Relaxed structures from a DFT study of Si in place of Zr at the 180° domain wall on (010) in polar orthorhombic (Pca21) ZrO2

They can include metastable forms and reference structures, such as a clean host or a free molecule. Learned potentials proposed many of the starting structures, and made any amorphous part.

The defect with the wall at one place (O176SiZr87), relaxed in r2SCAN+rVV10:
264
Lattice="5.0826 5.2714 0 -5.0826 5.2714 0 0.0003 -0.0006 55.8337" pbc="T T T"
O -1.28 1.572 0.057
O -3.82 6.353 0.056
O 1.262 6.353 0.056
O -1.28 6.843 0.057
Zr 0.025 2.663 1.245
Zr -2.517 5.259 1.245
Zr 2.566 5.259 1.245
Zr 0.026 7.935 1.245
O 1.271 1.642 2.531
O -1.259 3.675 2.528
O -3.8 4.246 2.528
O 1.282 4.246 2.529
O -1.27 6.278 2.531
O 3.813 6.278 2.531
O 1.271 6.914 2.531
O -1.26 8.946 2.528
Zr -2.548 2.658 3.801
Zr 2.535 2.658 3.801
Zr -0.008 5.261 3.801
Zr -0.008 10.532 3.801
O -1.246 1.569 5.001
O -3.787 6.348 5
O 1.295 6.348 5
O -1.246 6.841 5.001
O 1.381 3.749 5.146
O -1.16 4.168 5.146
O 3.923 4.168 5.146
O 1.381 9.02 5.146
Zr 0.083 2.532 6.284
Zr -2.459 5.384 6.284
Zr 2.623 5.384 6.284
Zr 0.083 7.803 6.284
O 1.812 1.888 7.325
O -0.729 6.026 7.325
O 4.354 6.026 7.325
O 1.812 7.16 7.325
O -0.776 3.403 7.91
O -3.317 4.512 7.91
O 1.765 4.511 7.91
O -0.776 8.674 7.91
Zr -2.52 2.783 8.968
Zr 2.562 2.783 8.968
Zr 0.021 5.131 8.968
Zr 0.021 10.402 8.968
O -1.234 1.442 9.989
O -3.775 6.471 9.989
O 1.307 6.472 9.989
O -1.234 6.713 9.989
O 1.31 3.841 10.335
O -1.231 4.072 10.335
O 3.851 4.072 10.335
O 1.31 9.112 10.335
Zr 0.029 2.486 11.347
Zr -2.512 5.427 11.347
Zr 2.57 5.427 11.347
Zr 0.029 7.757 11.347
O 1.841 1.926 12.361
O -0.7 5.986 12.361
O 4.382 5.986 12.361
O 1.841 7.197 12.361
O -0.7 3.348 13.04
O -3.241 4.563 13.04
O 1.842 4.563 13.04
O -0.7 8.62 13.04
Zr -2.515 2.792 14.046
Zr 2.568 2.792 14.046
Zr 0.026 5.12 14.046
Zr 0.026 10.391 14.046
O -1.24 1.434 15.066
O -3.782 6.476 15.066
O 1.301 6.476 15.066
O -1.24 6.706 15.066
O 1.304 3.833 15.413
O -1.237 4.077 15.413
O 3.846 4.077 15.413
O 1.305 9.105 15.413
Zr 0.012 2.494 16.424
Zr -2.53 5.416 16.425
Zr 2.553 5.416 16.425
Zr 0.012 7.765 16.425
O 1.751 1.871 17.491
O -0.79 6.039 17.491
O 4.292 6.039 17.491
O 1.751 7.143 17.491
O -0.741 3.387 18.076
O -3.283 4.523 18.076
O 1.8 4.523 18.076
O -0.741 8.658 18.076
Zr -2.475 2.747 19.108
Zr 2.608 2.747 19.108
Zr 0.066 5.162 19.108
Zr 0.066 10.434 19.108
O -1.187 1.526 20.255
O -3.728 6.383 20.256
O 1.354 6.383 20.256
O -1.187 6.797 20.255
O 1.28 3.708 20.401
O -1.261 4.201 20.402
O 3.822 4.2 20.402
O 1.281 8.979 20.402
Zr -0.03 2.618 21.59
Zr -2.572 5.289 21.59
Zr 2.51 5.289 21.59
Zr -0.03 7.89 21.59
O 1.247 1.6 22.873
O -1.283 3.636 22.875
O -3.825 4.27 22.875
O 1.258 4.27 22.874
O -1.294 6.306 22.873
O 3.788 6.306 22.873
O 1.247 6.871 22.872
O -1.283 8.907 22.876
Zr -0.012 0.012 24.145
Zr -0.012 5.284 24.145
Zr -2.552 7.891 24.145
Zr 2.53 7.892 24.145
O 1.22 3.704 25.344
O -1.321 4.199 25.344
O 3.762 4.199 25.345
O 1.22 8.975 25.344
O -1.409 1.525 25.491
O -3.951 6.377 25.493
O 1.132 6.378 25.492
O -1.409 6.797 25.492
Zr -0.113 2.743 26.628
Zr -2.654 5.159 26.628
Zr 2.428 5.16 26.628
Zr -0.113 8.015 26.628
O -1.846 3.383 27.669
O 3.237 3.384 27.672
O 0.695 4.519 27.669
O 0.697 9.789 27.672
O 0.735 1.869 28.256
O -1.807 6.032 28.255
O 3.276 6.033 28.256
O 0.735 7.141 28.255
Zr -0.065 0.142 29.312
Zr -0.065 5.411 29.311
Zr -2.608 7.761 29.311
Zr 2.476 7.763 29.312
O 1.186 3.828 30.33
O -1.356 4.073 30.332
O 3.728 4.074 30.337
O 1.183 9.102 30.338
O -1.359 1.432 30.677
O -3.901 6.469 30.685
O 1.181 6.475 30.68
O -1.358 6.704 30.678
Zr -0.083 2.787 31.696
Zr -2.619 5.113 31.693
Zr 2.456 5.117 31.688
Zr -0.084 8.059 31.688
O -1.902 3.34 32.706
O 3.192 3.354 32.71
O 0.639 4.566 32.69
O 0.663 9.816 32.734
O 0.642 1.923 33.388
O -1.899 5.988 33.374
O 3.182 5.992 33.38
O 0.636 7.2 33.389
Zr -0.101 0.155 34.389
Zr -0.083 5.424 34.389
Zr -2.617 7.749 34.391
Zr 2.428 7.751 34.395
O 1.173 3.841 35.377
O -1.387 4.069 35.38
O 3.71 4.081 35.408
O 1.146 9.092 35.507
O -1.377 1.434 35.746
O -1.355 6.701 35.742
O 1.179 6.442 35.751
O -3.912 6.458 35.762
Zr -0.095 2.789 36.716
Zr -2.644 5.097 36.774
Zr 2.479 5.115 36.782
Zr -0.107 8.03 36.832
O 3.154 3.292 37.726
O -1.862 3.355 37.745
O 0.736 4.463 37.8
O 0.629 9.837 38.045
O -1.744 5.988 38.327
O 0.537 1.803 38.408
O 0.824 7.113 38.367
O 3.421 5.898 38.465
Si -0.133 0.241 39.255
Zr -2.712 7.613 39.34
Zr -0.018 5.407 39.424
Zr 2.557 7.726 39.452
O 4.139 4.329 40.318
O -1.23 4.12 40.433
O -3.97 6.084 40.42
O 1.369 3.72 40.472
O -1.407 6.773 40.739
O 1.48 8.824 40.694
O -1.304 1.524 40.826
O 1.221 6.335 40.763
Zr 2.668 5.135 41.722
Zr -0.031 2.846 41.831
Zr -2.63 5.109 41.76
Zr -0.004 8.03 41.776
O -1.764 8.679 42.74
O -4.329 4.532 42.843
O 0.821 4.557 42.81
O -1.712 3.443 42.873
O 0.863 1.854 43.336
O -1.742 6.035 43.414
O 3.331 6.038 43.44
O 0.78 7.2 43.458
Zr 0.018 5.425 44.436
Zr -2.5 7.76 44.437
Zr 0.015 0.163 44.476
Zr 2.551 7.764 44.484
O 1.278 3.834 45.464
O -1.263 4.086 45.497
O 3.817 4.072 45.457
O 1.278 9.123 45.494
O -1.266 1.441 45.842
O -3.806 6.502 45.804
O 1.271 6.481 45.837
O -1.273 6.718 45.831
Zr 0.014 2.813 46.836
Zr -2.532 5.134 46.836
Zr 2.549 5.119 46.832
Zr 0.008 8.067 46.838
O -4.356 4.578 47.847
O -1.808 8.629 47.847
O -1.806 3.365 47.858
O 0.74 4.572 47.851
O 0.732 1.935 48.527
O -1.811 5.995 48.533
O 3.263 5.991 48.53
O 0.724 7.211 48.536
Zr -0.003 0.165 49.533
Zr 0 5.436 49.538
Zr -2.541 7.764 49.536
Zr 2.542 7.765 49.535
O 1.263 3.849 50.555
O -1.277 4.08 50.559
O 3.804 4.078 50.554
O 1.263 9.122 50.554
O -1.282 1.45 50.902
O -3.823 6.48 50.901
O 1.258 6.478 50.905
O -1.282 6.721 50.904
Zr 0.007 2.791 51.915
Zr -2.535 5.138 51.914
Zr 2.549 5.136 51.914
Zr 0.008 8.062 51.914
O -1.735 3.411 52.983
O -4.276 4.516 52.982
O 0.808 4.515 52.983
O -1.734 8.682 52.982
O 0.751 1.894 53.565
O -1.791 6.031 53.566
O 3.293 6.032 53.565
O 0.75 7.166 53.566
Zr -0.06 0.118 54.597
Zr -0.06 5.389 54.597
Zr -2.601 7.807 54.597
Zr 2.482 7.807 54.597
O 1.19 3.754 55.747
O -1.351 4.169 55.746
O 3.731 4.169 55.746
O 1.19 9.026 55.746

The defect with the wall at one place (O176SiZr87), relaxed in r2SCAN+rVV10:
264
Lattice="5.0826 5.2714 0 -5.0826 5.2714 0 0.0003 -0.0006 55.8337" pbc="T T T"
O -1.314 1.562 0.083
O -3.855 6.34 0.084
O 1.227 6.34 0.083
O -1.314 6.833 0.083
Zr -0.004 2.651 1.271
Zr -2.544 5.252 1.271
Zr 2.538 5.252 1.272
Zr -0.004 7.923 1.271
O 1.249 1.634 2.557
O -1.281 3.67 2.554
O -3.823 4.235 2.554
O 1.26 4.235 2.555
O -1.292 6.271 2.556
O 3.79 6.271 2.557
O 1.249 6.905 2.557
O -1.281 8.941 2.555
Zr 2.517 2.65 3.826
Zr -0.024 5.257 3.826
Zr 5.059 5.257 3.827
Zr 2.517 7.921 3.826
O -1.256 1.566 5.026
O -3.798 6.342 5.027
O 1.284 6.342 5.026
O -1.257 6.838 5.025
O 1.373 3.744 5.174
O -1.168 4.164 5.174
O 3.915 4.164 5.175
O 1.373 9.016 5.173
Zr 0.076 2.527 6.31
Zr -2.465 5.381 6.31
Zr 2.618 5.382 6.31
Zr 0.076 7.799 6.309
O 1.808 1.886 7.353
O -0.732 6.023 7.35
O 4.349 6.024 7.354
O 1.808 7.159 7.351
O -0.773 3.401 7.937
O -3.314 4.509 7.937
O 1.768 4.51 7.937
O -0.773 8.673 7.937
Zr -2.514 2.779 8.993
Zr 2.569 2.781 8.993
Zr 0.027 5.131 8.993
Zr 0.027 10.4 8.994
O -1.222 1.44 10.02
O -3.767 6.468 10.018
O 1.317 6.47 10.013
O -1.225 6.714 10.012
O 1.319 3.838 10.36
O -1.221 4.067 10.361
O 3.862 4.074 10.366
O 1.32 9.111 10.359
Zr 0.044 2.484 11.369
Zr -2.496 5.425 11.37
Zr 2.579 5.43 11.375
Zr 0.043 7.755 11.378
O -0.679 5.977 12.371
O 4.379 5.999 12.415
O -3.233 7.188 12.391
O 1.861 7.203 12.388
O -0.677 3.343 13.07
O -3.223 4.552 13.061
O 1.857 4.555 13.056
O -0.684 8.619 13.069
Zr -2.47 2.793 14.076
Zr 2.575 2.794 14.072
Zr 0.041 5.118 14.07
Zr 0.058 10.388 14.07
O -3.753 6.462 15.089
O 1.344 6.475 15.061
O -1.216 6.702 15.058
O -1.189 1.452 15.188
O 1.312 3.842 15.423
O -1.222 4.101 15.432
O 3.869 4.085 15.443
O 1.334 9.109 15.427
Zr 0.051 7.755 16.397
Zr 0.063 2.513 16.513
Zr -2.522 5.428 16.462
Zr 2.601 5.447 16.455
O 1.885 1.981 17.407
O 1.818 7.189 17.425
O -0.779 6.082 17.48
O -0.673 0.706 17.726
O -0.869 3.43 18.048
O 1.698 4.556 18.008
O -3.466 4.647 18.145
O -0.582 8.742 18.089
Si 0.088 10.3 18.936
Zr 2.665 2.933 19.021
Zr -2.604 2.82 19.132
Zr -0.028 5.138 19.105
O 0.896 0.944 19.998
O 3.921 4.461 20.101
O 1.181 6.425 20.113
O -1.416 6.826 20.153
O -1.529 1.721 20.375
O 1.358 3.772 20.419
O -1.27 4.21 20.443
O 1.254 9.022 20.503
Zr -2.716 5.411 21.403
Zr 2.582 5.436 21.441
Zr -0.044 2.515 21.456
Zr -0.017 7.699 21.511
O 1.716 1.867 22.42
O -0.87 5.988 22.491
O 4.281 6.014 22.524
O 1.663 7.102 22.553
O -0.912 8.692 23.016
O -0.829 3.345 23.138
O -3.38 4.506 23.119
O 1.693 4.51 23.094
Zr 2.452 2.785 24.117
Zr -0.066 5.12 24.116
Zr -2.598 2.781 24.164
Zr -0.062 10.382 24.157
O -3.864 6.473 25.137
O -1.326 6.711 25.145
O -1.325 1.422 25.174
O 1.215 6.459 25.177
O 1.226 3.827 25.511
O 3.758 4.043 25.484
O -1.319 4.064 25.517
O 1.219 9.104 25.522
Zr -0.055 2.477 26.519
Zr -2.597 5.426 26.513
Zr 2.484 5.411 26.517
Zr -0.061 7.732 26.516
O 1.76 1.916 27.527
O -0.787 5.972 27.532
O 4.308 5.966 27.527
O 1.759 7.18 27.539
O -0.771 3.333 28.216
O 1.764 4.549 28.213
O -3.31 4.553 28.21
O -0.779 8.609 28.207
Zr -2.588 2.779 29.216
Zr 2.495 2.78 29.217
Zr -0.047 5.108 29.219
Zr -0.044 10.378 29.214
O -1.309 1.422 30.235
O -3.85 6.465 30.235
O 1.231 6.463 30.239
O -1.309 6.694 30.236
O 1.236 3.822 30.585
O -1.304 4.065 30.586
O 3.777 4.064 30.582
O 1.236 9.094 30.582
Zr -0.053 2.481 31.595
Zr -2.594 5.407 31.595
Zr 2.489 5.405 31.595
Zr -0.052 7.753 31.595
O 1.689 1.86 32.662
O -0.853 6.028 32.664
O 4.231 6.027 32.663
O 1.689 7.131 32.664
O -0.795 3.377 33.246
O -3.337 4.511 33.245
O 1.746 4.511 33.246
O -0.796 8.649 33.246
Zr -2.525 2.735 34.278
Zr 2.557 2.735 34.278
Zr 0.017 5.154 34.278
Zr 0.016 10.425 34.278
O -1.233 1.516 35.427
O -3.774 6.372 35.426
O 1.308 6.372 35.427
O -1.233 6.788 35.427
O 1.236 3.699 35.572
O -1.305 4.19 35.571
O 3.777 4.189 35.571
O 1.236 8.971 35.571
Zr -0.068 2.607 36.76
Zr -2.608 5.283 36.76
Zr 2.475 5.283 36.76
Zr -0.067 7.878 36.76
O 1.219 1.596 38.042
O -1.312 3.628 38.045
O -3.853 4.264 38.046
O 1.229 4.264 38.046
O -1.323 6.296 38.043
O 3.76 6.296 38.043
O 1.219 6.867 38.043
O -1.312 8.899 38.045
Zr 2.509 2.612 39.316
Zr -0.032 5.281 39.316
Zr 5.051 5.281 39.316
Zr 2.509 7.883 39.316
O 1.208 3.701 40.516
O -1.333 4.193 40.516
O 3.749 4.193 40.516
O 1.208 8.972 40.516
O -1.419 1.521 40.661
O -3.96 6.373 40.66
O 1.122 6.373 40.661
O -1.419 6.792 40.661
Zr -0.12 2.737 41.8
Zr -2.661 5.157 41.8
Zr 2.422 5.157 41.8
Zr -0.12 8.009 41.8
O -1.849 3.381 42.841
O 3.234 3.381 42.841
O 0.693 4.514 42.84
O 0.693 9.786 42.84
O 0.741 1.866 43.425
O -1.801 6.029 43.425
O 3.282 6.029 43.425
O 0.741 7.138 43.425
Zr -0.056 0.139 44.483
Zr -0.056 5.41 44.483
Zr -2.598 7.757 44.483
Zr 2.485 7.757 44.483
O 1.199 3.827 45.504
O -1.342 4.069 45.504
O 3.741 4.069 45.504
O 1.199 9.099 45.504
O -1.345 1.428 45.85
O -3.886 6.468 45.85
O 1.197 6.468 45.85
O -1.345 6.699 45.85
Zr -0.063 2.783 46.862
Zr -2.604 5.113 46.862
Zr 2.478 5.113 46.862
Zr -0.063 8.054 46.862
O -1.874 3.343 47.877
O 3.209 3.343 47.877
O 0.667 4.553 47.877
O 0.667 9.825 47.877
O 0.667 1.92 48.555
O -1.874 5.977 48.555
O 3.208 5.977 48.555
O 0.667 7.192 48.555
Zr -0.059 0.149 49.561
Zr -0.059 5.421 49.561
Zr -2.6 7.748 49.561
Zr 2.483 7.748 49.561
O 1.208 3.834 50.581
O -1.333 4.063 50.581
O 3.749 4.063 50.581
O 1.208 9.106 50.581
O -1.337 1.435 50.928
O -3.878 6.462 50.928
O 1.205 6.462 50.928
O -1.337 6.707 50.928
Zr -0.044 2.775 51.94
Zr -2.585 5.124 51.94
Zr 2.498 5.124 51.94
Zr -0.044 8.046 51.94
O -1.782 3.397 53.007
O -4.324 4.501 53.007
O 0.759 4.501 53.007
O -1.782 8.669 53.007
O 0.71 1.882 53.591
O -1.832 6.017 53.591
O 3.251 6.017 53.591
O 0.71 7.153 53.591
Zr -0.098 0.106 54.623
Zr -0.098 5.378 54.623
Zr -2.64 7.793 54.623
Zr 2.442 7.793 54.623
O 1.154 3.743 55.771
O -1.387 4.158 55.771
O 3.695 4.158 55.772
O 1.154 9.014 55.771

The defect with the wall at one place (O176SiZr87), relaxed in r2SCAN+rVV10:
264
Lattice="5.0826 5.2714 0 -5.0826 5.2714 0 0.0003 -0.0006 55.8337" pbc="T T T"
O -1.289 1.58 0.068
O -3.828 6.359 0.06
O 1.254 6.359 0.06
O -1.289 6.851 0.068
Zr 0.024 2.66 1.26
Zr -2.532 5.262 1.258
Zr 2.551 5.262 1.258
Zr 0.024 7.932 1.26
O 1.277 1.632 2.53
O -1.269 3.665 2.535
O -3.809 4.234 2.536
O 1.274 4.234 2.536
O -1.267 6.267 2.538
O 3.816 6.267 2.538
O 1.277 6.903 2.53
O -1.269 8.936 2.535
Zr 2.537 2.638 3.816
Zr -0.019 5.237 3.814
Zr 2.537 7.91 3.816
Zr -0.019 10.509 3.814
O -1.249 1.54 5.011
O -3.788 6.32 5.003
O 1.295 6.32 5.003
O -1.249 6.811 5.011
O -1.17 4.136 5.149
O 3.912 4.136 5.149
O 1.372 3.721 5.156
O 1.373 8.992 5.156
Zr 0.082 2.497 6.297
Zr -2.466 5.352 6.296
Zr 2.616 5.351 6.296
Zr 0.082 7.768 6.297
O -0.729 5.985 7.33
O 4.354 5.985 7.33
O -3.272 7.122 7.332
O 1.811 7.123 7.332
O -0.781 3.363 7.918
O -3.321 4.471 7.917
O 1.761 4.471 7.917
O -0.781 8.634 7.918
Zr -2.524 2.743 8.982
Zr 2.559 2.743 8.982
Zr 0.016 5.089 8.978
Zr 0.016 10.361 8.979
O -1.236 1.397 9.993
O -3.776 6.43 9.992
O 1.307 6.43 9.992
O -1.236 6.669 9.992
O 1.304 3.801 10.343
O -1.236 4.025 10.343
O 3.846 4.025 10.343
O 1.304 9.073 10.343
Zr 0.028 2.438 11.356
Zr -2.514 5.384 11.358
Zr 2.569 5.384 11.358
Zr 0.029 7.709 11.356
O -0.688 5.931 12.358
O 4.394 5.931 12.358
O -3.231 7.158 12.358
O 1.852 7.158 12.358
O -0.697 3.296 13.051
O -3.237 4.519 13.052
O 1.846 4.519 13.052
O -0.697 8.567 13.051
Zr -2.523 2.747 14.06
Zr 2.56 2.746 14.059
Zr 0.017 5.064 14.057
Zr 0.017 10.335 14.057
O -1.244 1.368 15.052
O -3.786 6.438 15.051
O 1.297 6.438 15.051
O -1.245 6.639 15.05
O 1.295 3.802 15.426
O -1.245 4.002 15.428
O 3.838 4.003 15.428
O 1.296 9.073 15.428
Zr 0.018 2.423 16.421
Zr -2.525 5.377 16.424
Zr 2.557 5.378 16.423
Zr 0.017 7.694 16.422
O -0.695 5.92 17.423
O 4.384 5.923 17.429
O -3.238 7.147 17.425
O 1.843 7.146 17.428
O -0.695 3.283 18.122
O -3.233 4.51 18.122
O 1.848 4.51 18.118
O -0.694 8.553 18.121
Zr -2.516 2.731 19.125
Zr 2.563 2.732 19.125
Zr 0.02 5.053 19.121
Zr 0.019 10.327 19.125
O -1.241 1.371 20.144
O -3.788 6.416 20.127
O 1.3 6.416 20.133
O -1.245 6.632 20.129
O 1.295 3.775 20.478
O -1.24 4.006 20.496
O 3.839 4.01 20.489
O 1.298 9.044 20.485
Zr 0.012 2.439 21.509
Zr -2.536 5.355 21.493
Zr 2.543 5.357 21.498
Zr 0.015 7.69 21.498
O -0.788 5.946 22.546
O -3.312 7.076 22.529
O 4.282 5.972 22.572
O 1.757 7.07 22.579
O -3.277 4.415 23.146
O 1.785 4.44 23.125
O -0.729 8.559 23.141
O -0.725 3.271 23.196
Zr 0.093 10.362 24.139
Zr -2.481 2.688 24.227
Zr 2.589 2.696 24.181
Zr 0.076 5.127 24.185
O -3.726 6.336 25.183
O 1.346 6.346 25.307
O -1.211 6.765 25.349
O 3.832 4.188 25.395
O -1.254 1.493 25.507
O 1.303 3.71 25.488
O -1.263 4.2 25.457
O 1.315 8.965 25.581
Zr -0.055 2.682 26.669
Zr 2.569 5.236 26.685
Zr -2.651 5.282 26.677
Zr -0.059 7.845 26.67
O 1.42 1.663 27.631
O -1.523 8.81 27.711
O -1.473 3.59 27.878
O 1.14 4.251 27.928
O -1.234 6.268 27.935
O 1.367 6.869 27.898
O -4.132 4.391 28.111
O 3.994 6.159 28.227
Zr -2.602 7.829 29.094
Zr 0.011 5.305 29.206
Si 5.068 5.259 29.169
Zr 2.576 7.812 29.307
O -4.054 6.174 30.13
O 4.069 4.337 30.182
O 1.371 3.664 30.435
O -1.234 4.234 30.395
O 1.148 6.348 30.519
O -1.478 6.852 30.552
O 1.455 8.85 30.594
O -1.454 1.617 30.792
Zr -2.678 5.213 31.621
Zr 2.579 5.2 31.635
Zr -0.096 2.882 31.721
Zr -0.059 8.025 31.656
O 3.322 3.489 32.639
O -4.373 4.601 32.687
O 0.808 4.612 32.706
O -1.742 3.555 32.796
O 0.866 1.885 33.18
O -1.724 6.134 33.236
O 3.307 6.099 33.333
O 0.795 7.231 33.297
Zr -0.017 0.201 34.343
Zr -0.019 5.474 34.321
Zr -2.531 7.823 34.309
Zr 2.531 7.823 34.365
O 1.242 3.881 35.339
O 3.783 4.127 35.34
O -1.295 4.151 35.389
O 1.239 9.168 35.358
O -1.293 1.495 35.724
O -3.835 6.548 35.664
O 1.235 6.53 35.71
O -1.306 6.774 35.689
Zr -0.016 2.861 36.719
Zr -2.571 5.186 36.719
Zr 2.518 5.17 36.712
Zr -0.025 8.116 36.718
O -1.847 3.405 37.729
O 3.235 3.397 37.715
O -4.395 4.63 37.712
O 0.704 4.624 37.722
O 0.709 1.979 38.404
O -1.832 6.039 38.408
O 3.237 6.032 38.412
O 0.697 7.26 38.416
Zr -0.017 0.214 39.418
Zr -0.013 5.485 39.421
Zr -2.554 7.803 39.418
Zr 2.528 7.802 39.417
O 1.246 3.905 40.41
O -1.293 4.108 40.413
O 3.788 4.105 40.409
O 1.246 9.179 40.408
O -1.293 1.469 40.788
O -3.835 6.543 40.786
O 1.247 6.542 40.792
O -1.294 6.74 40.789
Zr -0.016 2.847 41.783
Zr -2.559 5.161 41.781
Zr 2.525 5.16 41.782
Zr -0.015 8.118 41.783
O -1.855 3.383 42.779
O 3.228 3.383 42.779
O -4.395 4.62 42.779
O 0.689 4.619 42.78
O 0.688 1.981 43.486
O -1.853 6.017 43.486
O 3.23 6.018 43.486
O 0.687 7.253 43.487
Zr -0.017 0.205 44.487
Zr -0.017 5.476 44.487
Zr -2.558 7.79 44.485
Zr 2.525 7.79 44.485
O 1.246 3.897 45.476
O -1.295 4.094 45.477
O 3.788 4.094 45.476
O 1.245 9.169 45.476
O -1.295 1.458 45.856
O -3.836 6.532 45.856
O 1.247 6.532 45.856
O -1.295 6.73 45.856
Zr -0.016 2.835 46.85
Zr -2.558 5.151 46.848
Zr 2.524 5.151 46.848
Zr -0.016 8.106 46.85
O -1.846 3.378 47.852
O 3.237 3.378 47.852
O -4.386 4.604 47.852
O 0.697 4.604 47.853
O 0.689 1.968 48.548
O -1.851 6.011 48.548
O 3.232 6.011 48.548
O 0.689 7.239 48.548
Zr -2.566 7.785 49.55
Zr 2.516 7.785 49.55
Zr -0.026 0.189 49.551
Zr -0.026 5.461 49.551
O 1.238 3.873 50.562
O -1.302 4.097 50.561
O 3.78 4.097 50.561
O 1.238 9.145 50.562
O -1.303 1.468 50.913
O -3.844 6.501 50.913
O 1.239 6.501 50.913
O -1.303 6.74 50.913
Zr -0.013 2.809 51.929
Zr -2.556 5.155 51.925
Zr 2.527 5.155 51.925
Zr -0.013 8.081 51.929
O -1.759 3.427 52.987
O -4.299 4.536 52.987
O 0.784 4.536 52.987
O -1.759 8.698 52.987
O 0.733 1.914 53.575
O -1.806 6.048 53.573
O 3.276 6.048 53.573
O 0.733 7.185 53.575
Zr -0.078 0.13 54.61
Zr -0.078 5.401 54.61
Zr -2.612 7.819 54.611
Zr 2.471 7.819 54.611
O -1.37 4.178 55.748
O 3.713 4.178 55.748
O 1.173 3.762 55.756
O 1.173 9.033 55.756
